Relaxed structures: Fm-3m PtSn2(111) on Cmcm VB(001)

4 cells of PtSn2(111) on 6 of VB(001), with [1-21] along [010]; the film is strained by +1.2% and −0.4% in the plane and −0.3% along its normal. The learned potential PET-MAD placed the film on the substrate, for up to three pairs of terminations. DFT then relaxed up to 6 Å on each side of the interface, with the rest of the substrate held and the rest of the film rigid, and the same atoms of each slab alone.

The interface (48 B, 16 Pt, 32 Sn and 48 V atoms), relaxed in r2SCAN+rVV10:
144
Lattice="0 7.9992 0 -9.0924 0 0 0 0 38.4" pbc="T T F"
B -7.576 0.426 6.604
B -4.545 0.426 6.604
B -1.514 0.426 6.604
V -7.577 2.871 6.6
V -4.546 2.871 6.6
V -1.515 2.871 6.6
B -9.091 4.425 6.604
B -6.06 4.425 6.604
B -3.03 4.425 6.604
V -6.061 6.871 6.6
V -3.03 6.871 6.6
V 0 6.871 6.6
V -6.061 1.177 7.997
V -3.03 1.177 7.997
V 0.001 1.177 7.997
B -9.091 3.465 8.042
B -6.061 3.465 8.042
B -3.03 3.465 8.042
V -7.576 5.177 7.997
V -4.546 5.177 7.997
V -1.515 5.177 7.997
B -7.576 7.465 8.042
B -4.545 7.465 8.042
B -1.514 7.465 8.042
B -7.576 0.495 9.513
B -4.545 0.495 9.513
B -1.515 0.495 9.513
V -7.577 2.815 9.521
V -4.546 2.815 9.521
V -1.515 2.815 9.521
B -6.061 4.495 9.513
B -3.03 4.495 9.513
B 0.001 4.495 9.513
V -6.061 6.815 9.521
V -3.03 6.815 9.521
V 0 6.815 9.521
V -6.061 1.176 10.988
V -3.03 1.176 10.988
V 0 1.176 10.988
B -6.061 3.492 10.991
B -3.031 3.492 10.991
B 0 3.492 10.991
V -7.577 5.176 10.988
V -4.546 5.176 10.988
V -1.515 5.176 10.988
B -7.577 7.491 10.991
B -4.546 7.491 10.991
B -1.515 7.491 10.991
B -7.582 0.496 12.459
B -4.541 0.497 12.458
B -1.515 0.493 12.466
V -7.58 2.811 12.466
V -4.542 2.811 12.466
V -1.515 2.813 12.471
B -6.061 4.497 12.456
B -3.026 4.496 12.464
B -0.004 4.496 12.464
V -6.062 6.811 12.464
V -3.027 6.812 12.471
V -0.003 6.812 12.471
V -6.062 1.166 13.933
B -6.061 3.488 13.926
B -3.021 3.498 13.944
B -0.008 3.497 13.943
V -7.581 5.165 13.938
V -4.54 5.167 13.938
B -7.585 7.492 13.933
B -4.538 7.492 13.932
V -3.023 1.169 13.951
V -0.007 1.169 13.952
V -1.515 5.173 13.961
B -1.515 7.494 13.953
B -7.584 0.519 15.404
B -4.54 0.521 15.403
B -1.516 0.516 15.44
V -7.588 2.798 15.422
V -4.535 2.8 15.422
B -6.058 4.501 15.388
B -3.029 4.525 15.432
B 0 4.522 15.431
V -6.062 6.786 15.409
V -1.515 2.811 15.464
V -3.029 6.809 15.46
V -0.004 6.807 15.463
V -6.064 1.145 16.843
B -9.043 3.531 16.846
B -6.06 3.459 16.774
B -3.077 3.533 16.845
B -7.513 7.505 16.782
B -4.62 7.508 16.782
V -9.069 1.148 16.912
V -3.05 1.158 16.901
V -7.512 5.125 16.855
V -4.607 5.128 16.868
B -1.516 7.552 16.894
V -1.509 5.147 16.952
Sn -1.517 2.794 18.599
Sn -3.398 6.811 18.589
Sn -8.609 6.763 18.671
Sn -6.06 2.762 18.961
Pt -8.339 1.309 19.7
Pt -3.762 1.323 19.699
Pt -6.102 5.322 19.677
Pt -1.511 5.314 19.848
Sn -6.036 7.913 20.559
Sn -1.506 0.068 20.748
Sn -8.356 3.991 20.672
Sn -3.794 4.037 20.653
Sn -8.283 1.332 22.494
Sn -3.825 1.347 22.487
Sn -6.071 5.347 22.472
Sn -1.517 5.337 22.569
Pt -1.512 0.004 23.498
Pt -8.305 3.973 23.472
Pt -3.823 3.98 23.468
Pt -6.054 7.97 23.452
Sn -6.06 2.639 24.381
Sn -1.514 2.639 24.381
Sn -8.333 6.639 24.381
Sn -3.787 6.639 24.381
Sn -8.333 3.988 26.248
Sn -3.787 3.988 26.248
Sn -6.06 7.988 26.248
Sn -1.514 7.988 26.248
Pt -6.06 2.647 27.171
Pt -1.514 2.647 27.171
Pt -8.333 6.647 27.171
Pt -3.787 6.647 27.171
Sn -8.334 1.308 28.076
Sn -3.788 1.308 28.076
Sn -6.061 5.307 28.076
Sn -1.514 5.307 28.076
Sn -6.058 2.659 30.009
Sn -1.512 2.659 30.009
Sn -8.331 6.659 30.009
Sn -3.785 6.659 30.009
Pt -8.333 1.312 30.779
Pt -3.786 1.312 30.779
Pt -6.06 5.311 30.779
Pt -1.513 5.311 30.779
Sn -8.334 3.97 31.875
Sn -3.788 3.97 31.875
Sn -6.061 7.969 31.875
Sn -1.515 7.969 31.875

The strained slab of Fm-3m PtSn2(111) alone (16 Pt and 32 Sn atoms), relaxed in r2SCAN+rVV10:
48
Lattice="0 7.9992 0 -9.0924 0 0 0 0 26.88" pbc="T T F"
Sn -6.063 2.708 6.952
Sn -1.516 2.708 6.952
Sn -8.336 6.708 6.952
Sn -3.79 6.708 6.952
Pt -8.335 1.384 7.971
Pt -3.789 1.384 7.971
Pt -6.062 5.383 7.971
Pt -1.516 5.383 7.971
Sn -6.062 0.036 8.749
Sn -1.516 0.036 8.749
Sn -8.335 4.036 8.749
Sn -3.789 4.036 8.749
Sn -8.335 1.366 10.67
Sn -3.789 1.366 10.67
Sn -6.062 5.365 10.67
Sn -1.516 5.365 10.67
Pt -6.062 0.023 11.55
Pt -1.516 0.023 11.55
Pt -8.335 4.022 11.55
Pt -3.789 4.022 11.55
Sn -6.062 2.712 12.502
Sn -1.516 2.712 12.502
Sn -8.335 6.711 12.502
Sn -3.789 6.711 12.502
Sn -6.062 0.061 14.369
Sn -1.516 0.061 14.369
Sn -8.335 4.06 14.369
Sn -3.789 4.06 14.369
Pt -6.062 2.72 15.292
Pt -1.516 2.72 15.292
Pt -8.335 6.719 15.292
Pt -3.789 6.719 15.292
Sn -8.336 1.38 16.197
Sn -3.79 1.38 16.197
Sn -6.063 5.38 16.197
Sn -1.517 5.38 16.197
Sn -6.061 2.731 18.13
Sn -1.514 2.731 18.13
Sn -8.334 6.731 18.13
Sn -3.787 6.731 18.13
Pt -8.335 1.384 18.9
Pt -3.789 1.384 18.9
Pt -6.062 5.383 18.9
Pt -1.516 5.383 18.9
Sn -6.063 0.042 19.996
Sn -1.517 0.042 19.996
Sn -8.336 4.042 19.996
Sn -3.79 4.042 19.996
